Relaxed structures from a DFT study of interstitial H in amorphous InGaZnO4

They can include metastable forms and reference structures, such as a clean host or a free molecule. Learned potentials proposed many of the starting structures, and made any amorphous part.

A periodic cell (24 Ga, 1 H, 24 In, 96 O and 24 Zn atoms, charge -1), relaxed in r2SCAN:
169
Lattice="12.855 0 0 0 12.855 0 0 0 12.855" pbc="T T T"
O 6.529 10.131 0.045
O 5.351 7.524 0.29
O 0.779 7.678 0.281
O 11.271 8.685 0.286
O 8.241 7.459 0.391
In 2.773 7.891 0.518
O 2.933 9.985 0.572
Zn 4.729 10.806 0.903
O 0.79 3.967 0.956
O 0.224 11.035 0.956
In 7.971 11.535 0.969
Ga 5.881 0.783 1.146
Zn 7.942 3.47 1.135
Zn 11.248 10.459 1.113
O 11.069 6.089 1.323
Ga 6.644 8.546 1.326
Zn 0.705 0.423 1.441
In 11.642 4.175 1.399
Ga 10.324 1.074 1.465
In 4.913 5.829 1.524
Zn 12.29 7.489 1.635
O 9.866 2.901 1.657
Zn 2.37 3.222 1.748
O 4.408 1.737 1.827
Zn 9.346 6.684 1.862
O 6.574 4.636 1.953
O 2.308 12.283 2.046
O 7.042 1.985 2.081
O 8.043 9.687 2.079
O 6.246 12.113 2.131
O 3.322 7.023 2.262
O 5.295 9.571 2.329
O 11.862 0.613 2.372
O 9.144 12.808 2.38
In 1.435 10.508 2.673
O 3.698 4.338 2.75
O 6.286 7.168 2.82
O 1.59 1.887 2.977
O 0.349 8.51 3.006
O 10.661 10.511 2.994
In 5.529 3.115 3.083
In 3.303 0.702 3.328
O 8.867 5.269 3.285
O 9.942 7.786 3.388
O 11.718 3.843 3.51
Zn 4.562 8.204 3.517
Ga 9.2 9.446 3.477
Zn 7.916 0.948 3.552
Ga 7.099 5.735 3.68
Zn 9.847 3.164 3.839
O 2.747 9.366 3.804
In 6.206 10.863 3.787
Zn 10.848 12.347 3.801
O 1.306 5.894 3.945
Ga 1.744 7.78 4.138
Ga 3.085 5.329 4.201
Zn 11.939 9.431 4.159
In 12.852 1.799 4.329
O 0.128 11.141 4.301
O 4.299 12.067 4.463
O 4.496 2.015 4.605
O 8.197 2.543 4.616
O 5.937 4.617 4.621
Ga 12.783 4.88 4.606
O 10.829 1.426 4.664
O 3.594 7.007 4.834
O 8.085 10.044 4.824
In 9.742 6.338 4.921
O 7.017 12.642 4.89
O 5.366 9.507 5.188
Zn 3.609 10.416 5.222
O 7.721 6.904 5.378
O 0.627 3.453 5.528
O 11.672 5.918 5.626
O 10.825 8.963 5.665
In 5.303 0.52 5.836
O 0.922 8.285 5.753
O 10.177 11.93 5.827
O 0.865 0.544 5.862
Zn 4.828 3.575 5.926
O 3.219 4.546 5.904
H 5.744 5.661 5.983
Ga 0.72 11.592 5.99
Zn 8.273 11.795 6.055
In 7.125 8.762 6.231
O 9.082 4.803 6.307
Zn 10.568 0.942 6.518
Zn 12.158 7.753 6.519
In 7.938 2.949 6.626
O 2.29 10.805 6.564
Ga 10.736 10.433 6.75
Ga 1.844 3.779 6.893
O 5.749 5.931 6.931
O 5.811 2.336 7
In 4.068 7.321 6.984
Ga 2.051 9.006 7.061
Ga 7.738 5.774 7.189
O 12.418 10.901 7.326
O 8.739 1.13 7.378
O 7.412 10.765 7.479
Zn 11.763 5.266 7.587
O 11.836 1.784 7.651
O 4.718 12.68 7.694
Zn 0.866 1.122 7.772
O 2.529 2.312 7.788
O 0.868 5.018 7.827
O 5.68 8.638 7.768
O 11.35 7.086 8.046
O 8.147 7.358 8.068
In 5.34 10.718 8.189
O 7.566 4.23 8.31
O 9.874 10.009 8.306
In 4.459 1.863 8.626
O 1.206 8.886 8.694
O 3.258 6.746 8.867
In 9.931 7.996 9.131
O 1.034 12.532 9.147
Ga 8.58 1.091 9.205
Ga 11.448 2.617 9.204
O 11.231 4.439 9.239
Zn 6.623 7.56 9.25
Ga 8.334 10.703 9.171
In 12.704 10.414 9.417
O 3.744 10.48 9.486
Zn 2.823 12.086 9.51
In 1.513 5.925 9.589
O 6.923 1.631 9.828
In 3.01 8.629 9.929
O 6.528 11.181 9.937
O 9.847 2.135 9.975
O 4.776 3.427 10.024
O 9.015 12.281 9.971
O 0.084 2.09 10.147
In 6.824 3.851 10.202
O 4.084 0.628 10.319
O 8.289 9.149 10.346
O 5.253 8.276 10.416
O 11.317 9.028 10.479
O 6.583 5.987 10.626
O 1.969 4.326 10.789
Ga 11.226 5.455 10.801
O 12.723 6.543 10.753
O 11.855 11.936 10.763
Ga 0.338 0.363 10.873
O 9.773 6.625 10.915
In 6.088 0.048 11.004
Zn 6.351 9.617 11.139
O 1.046 9.629 11.154
Ga 3.618 3.849 11.396
Ga 10.197 12.3 11.439
Ga 4.971 6.722 11.484
O 3.082 7.2 11.451
O 1.997 12.294 11.601
Ga 12.619 8.239 11.687
Zn 9.767 2.785 11.807
In 0.634 3.155 11.908
Zn 8.136 5.995 11.883
O 8.134 3.949 12.018
O 11.358 4.01 12.015
In 9.543 8.768 12.045
Ga 3.271 0.699 12.082
O 2.912 2.448 12.447
O 4.561 5.05 12.394
O 10.149 0.955 12.493
Ga 1.522 10.754 12.523
O 0.309 1.181 12.583
O 7.232 0.397 12.676
O 9.689 10.952 12.654
O 4.677 12.602 12.766

A periodic cell (24 Ga, 1 H, 24 In, 96 O and 24 Zn atoms, charge -1), relaxed in HSE06:
169
Lattice="12.855 0 0 0 12.855 0 0 0 12.855" pbc="T T T"
O 6.533 10.132 0.044
O 5.398 7.513 0.279
O 0.782 7.667 0.266
O 11.275 8.68 0.274
O 8.27 7.465 0.37
In 2.759 7.909 0.506
O 2.95 9.985 0.548
Zn 4.743 10.795 0.88
O 0.754 3.947 0.957
O 0.232 11.009 0.965
In 7.972 11.521 0.972
Zn 11.243 10.453 1.107
Ga 5.89 0.772 1.153
Zn 7.935 3.475 1.151
Ga 6.649 8.547 1.323
Zn 0.677 0.404 1.435
Ga 10.303 1.053 1.446
In 11.618 4.17 1.403
O 11.083 6.083 1.378
In 4.904 5.837 1.495
Zn 12.309 7.487 1.625
O 9.871 2.885 1.66
O 4.407 1.715 1.82
Zn 2.299 3.27 1.824
O 6.526 4.627 1.942
Zn 9.358 6.718 1.865
O 7.021 1.995 2.095
O 8.057 9.669 2.06
O 6.257 12.107 2.137
O 2.272 12.277 2.073
O 3.329 7.018 2.216
O 11.833 0.577 2.333
O 5.306 9.575 2.326
O 9.123 12.805 2.367
In 1.401 10.516 2.7
O 3.673 4.35 2.76
O 6.263 7.162 2.813
O 1.597 1.883 3.021
O 0.339 8.517 3.017
O 10.647 10.507 2.989
In 5.487 3.117 3.057
O 8.819 5.304 3.244
In 3.311 0.691 3.306
O 9.934 7.794 3.425
Zn 7.891 0.936 3.547
O 11.728 3.835 3.511
Zn 4.539 8.2 3.488
Ga 9.187 9.447 3.479
Ga 7.065 5.726 3.655
O 2.723 9.366 3.788
In 6.179 10.869 3.787
Zn 10.906 12.336 3.798
Zn 9.931 3.049 3.86
O 1.283 5.899 3.947
Ga 3.06 5.341 4.206
Ga 1.725 7.789 4.163
Zn 11.914 9.432 4.152
O 0.103 11.158 4.323
In 0.067 1.796 4.406
O 4.285 12.072 4.458
O 4.498 2.001 4.586
O 8.283 2.486 4.645
O 5.956 4.583 4.616
Ga 12.76 4.888 4.61
O 10.926 1.383 4.681
O 3.559 7.016 4.816
O 8.055 10.045 4.807
In 9.696 6.294 4.895
O 6.991 12.636 4.895
O 5.354 9.513 5.174
Zn 3.595 10.411 5.204
O 7.707 6.917 5.389
O 0.62 3.481 5.555
O 11.628 5.91 5.618
O 10.819 9.009 5.673
In 5.287 0.517 5.828
O 0.902 8.275 5.769
O 0.912 0.53 5.898
Zn 4.819 3.559 5.898
O 3.212 4.534 5.886
O 10.16 11.935 5.852
H 5.721 5.676 5.974
Ga 0.717 11.584 6.013
Zn 8.258 11.773 6.034
In 7.099 8.764 6.205
O 9.032 4.798 6.288
Zn 10.563 0.94 6.536
Zn 12.102 7.754 6.482
O 2.277 10.777 6.545
In 7.923 2.954 6.619
Ga 10.739 10.456 6.774
Ga 1.855 3.797 6.907
O 5.725 5.962 6.911
O 5.795 2.326 6.991
In 4.059 7.354 6.989
Ga 2.037 8.993 7.069
Ga 7.715 5.783 7.178
O 8.751 1.177 7.395
O 12.415 10.922 7.357
O 7.418 10.767 7.486
Zn 11.793 5.291 7.603
O 11.851 1.783 7.658
O 4.736 12.676 7.682
Zn 0.881 1.124 7.803
O 2.541 2.332 7.799
O 0.891 5.031 7.845
O 5.693 8.659 7.757
O 11.357 7.102 8.05
O 8.153 7.338 8.084
In 5.367 10.731 8.203
O 7.525 4.234 8.292
O 9.872 10 8.311
In 4.461 1.859 8.621
O 1.229 8.916 8.717
O 3.261 6.742 8.882
In 9.932 7.994 9.125
Ga 8.595 1.107 9.213
Ga 11.462 2.621 9.204
O 11.249 4.439 9.237
Zn 6.623 7.552 9.237
Ga 8.347 10.708 9.169
O 1.056 12.535 9.169
In 12.71 10.411 9.436
O 3.761 10.466 9.465
Zn 2.838 12.068 9.545
In 1.528 5.925 9.605
O 6.946 1.639 9.853
In 3.04 8.623 9.909
O 6.542 11.197 9.946
O 9.863 2.148 9.972
O 4.783 3.41 10.026
O 9.03 12.289 9.958
O 0.088 2.091 10.157
In 6.82 3.857 10.193
O 4.113 0.619 10.311
O 5.279 8.278 10.411
O 8.307 9.163 10.352
O 11.319 9.026 10.472
O 6.584 5.976 10.624
O 12.734 6.55 10.742
O 1.966 4.339 10.812
Ga 11.242 5.458 10.792
O 11.859 11.942 10.759
Ga 0.346 0.362 10.874
O 9.791 6.625 10.901
In 6.109 0.058 11.009
Zn 6.385 9.618 11.134
O 1.028 9.644 11.171
Ga 3.621 3.846 11.389
Ga 10.2 12.298 11.433
Ga 4.986 6.734 11.481
O 3.109 7.243 11.455
O 2.014 12.294 11.612
Ga 12.622 8.243 11.68
Zn 9.772 2.797 11.801
In 0.644 3.147 11.913
Zn 8.148 5.998 11.866
O 8.13 3.949 12.02
O 11.366 4.023 12.017
In 9.558 8.768 12.033
Ga 3.29 0.702 12.07
O 2.918 2.441 12.414
O 4.546 5.066 12.377
O 10.143 0.954 12.477
Ga 1.53 10.757 12.532
O 0.329 1.178 12.575
O 9.69 10.953 12.647
O 7.233 0.381 12.688
O 4.691 12.61 12.76

A periodic cell (24 Ga, 24 In, 96 O and 24 Zn atoms), relaxed in r2SCAN:
168
Lattice="12.855 0 0 0 12.855 0 0 0 12.855" pbc="T T T"
O 5.269 7.538 0.253
O 0.784 7.572 0.307
O 11.283 8.667 0.342
O 8.206 7.449 0.37
In 2.781 7.844 0.451
O 2.903 9.946 0.579
Zn 4.722 10.8 0.841
O 0.763 4.011 0.935
O 0.22 11.028 0.993
In 7.953 11.52 0.956
Ga 5.909 0.813 1.117
Zn 11.244 10.467 1.123
Zn 7.912 3.502 1.17
Ga 6.622 8.553 1.288
In 11.613 4.161 1.388
O 11.037 6.075 1.376
Zn 0.696 0.429 1.451
Ga 10.305 1.083 1.485
In 4.871 5.824 1.522
O 4.429 1.763 1.729
O 9.853 2.909 1.701
Zn 12.292 7.451 1.674
Zn 2.208 3.374 1.948
Zn 9.291 6.665 1.857
O 6.506 4.634 1.955
O 2.339 12.268 1.966
O 7.044 2.002 2.106
O 8.032 9.681 2.058
O 6.264 12.143 2.112
O 3.315 7.064 2.266
O 5.291 9.613 2.277
O 11.842 0.615 2.392
O 9.134 12.808 2.407
In 1.527 10.467 2.618
O 3.645 4.354 2.798
O 6.267 7.197 2.776
O 1.55 1.833 2.927
O 10.639 10.516 3.007
In 5.48 3.113 3.118
O 0.363 8.452 3.059
In 3.342 0.698 3.221
O 8.782 5.251 3.267
O 9.887 7.76 3.396
O 11.772 3.804 3.518
Zn 4.578 8.24 3.473
Ga 9.175 9.43 3.465
Zn 7.887 0.958 3.566
Ga 7.024 5.772 3.712
Zn 9.846 3.137 3.838
O 2.752 9.336 3.84
In 6.201 10.902 3.763
Zn 10.756 12.377 3.784
O 1.423 5.864 4.035
Zn 11.948 9.48 4.087
Ga 1.781 7.745 4.154
O 0.229 11.127 4.228
In 12.83 1.822 4.301
Ga 3.222 5.287 4.338
O 4.302 12.061 4.43
O 4.397 2.002 4.532
O 8.185 2.559 4.639
O 5.759 4.709 4.56
Ga 12.853 4.854 4.603
O 10.812 1.421 4.69
O 8.085 10.022 4.828
In 9.696 6.278 4.886
O 3.656 7.046 4.889
O 7.032 12.637 4.919
O 5.38 9.505 5.108
Zn 3.653 10.408 5.207
O 7.643 6.836 5.385
O 0.812 3.446 5.456
O 11.658 5.838 5.581
O 10.893 8.94 5.612
In 5.287 0.624 5.763
Ga 0.806 11.704 5.85
O 0.826 0.618 5.892
O 1.056 8.074 5.898
O 10.228 11.886 5.865
O 3.355 4.701 6.143
Zn 8.286 11.731 6.053
In 7.07 8.709 6.202
Zn 5.245 4.126 6.34
O 9.115 4.793 6.313
Zn 12.11 7.611 6.377
Zn 10.588 0.909 6.541
O 2.317 10.783 6.515
In 8.021 2.885 6.666
Ga 10.805 10.373 6.73
Ga 1.911 3.761 6.921
In 4.154 6.9 6.902
O 5.838 2.412 6.98
Ga 1.294 9.388 7.119
Ga 7.772 5.719 7.234
O 12.618 10.672 7.169
O 8.756 1.04 7.394
O 5.845 5.761 7.411
O 7.453 10.601 7.474
Zn 11.728 5.235 7.596
O 5.421 8.563 7.593
O 4.819 12.685 7.614
O 11.828 1.81 7.654
Zn 0.85 1.157 7.842
O 2.536 2.277 7.822
O 0.837 4.953 7.828
O 11.307 7.081 7.99
O 8.093 7.389 8.042
In 5.354 10.703 8.125
O 7.781 4.131 8.386
O 10.036 10.063 8.359
In 4.504 1.82 8.595
O 3.009 6.973 8.579
O 1.117 8.956 8.831
Zn 6.36 7.27 9.009
In 9.894 7.96 9.133
O 0.94 12.468 9.149
Ga 8.572 1.061 9.219
Ga 11.439 2.608 9.229
Ga 8.375 10.663 9.167
O 11.206 4.424 9.254
O 3.694 10.488 9.334
Zn 2.756 12.078 9.521
In 1.466 5.947 9.553
In 12.567 10.414 9.573
O 6.9 1.577 9.818
In 3.033 8.664 9.873
O 6.519 11.106 9.887
O 9.862 2.067 10.004
O 4.782 3.419 9.978
O 8.976 12.251 9.999
O 0.108 2.078 10.129
In 6.837 3.798 10.196
O 4.088 0.558 10.264
O 5.253 8.207 10.315
O 8.365 9.158 10.352
O 11.278 8.967 10.543
O 6.55 5.921 10.619
O 1.97 4.367 10.746
O 12.696 6.539 10.742
Ga 11.211 5.435 10.815
O 11.798 11.959 10.82
Ga 0.306 0.367 10.901
O 9.757 6.6 10.917
In 6.091 12.814 10.981
Zn 6.435 9.486 11.063
O 0.982 9.621 11.234
Ga 3.613 3.833 11.347
O 3.048 7.176 11.321
Ga 4.967 6.693 11.463
Ga 10.132 12.32 11.479
O 1.975 12.288 11.586
Ga 12.616 8.194 11.745
Zn 9.744 2.787 11.814
In 0.68 3.146 11.901
Zn 8.113 5.979 11.856
Ga 3.29 0.679 12.039
O 8.122 3.935 12.038
O 11.356 3.989 12.018
In 9.56 8.75 12.074
O 2.862 2.412 12.298
O 4.491 5.058 12.386
O 10.107 0.968 12.525
Ga 1.506 10.77 12.548
O 7.236 0.38 12.648
O 0.259 1.188 12.597
O 9.691 10.945 12.684
O 4.684 12.568 12.725
O 6.529 10.095 12.825
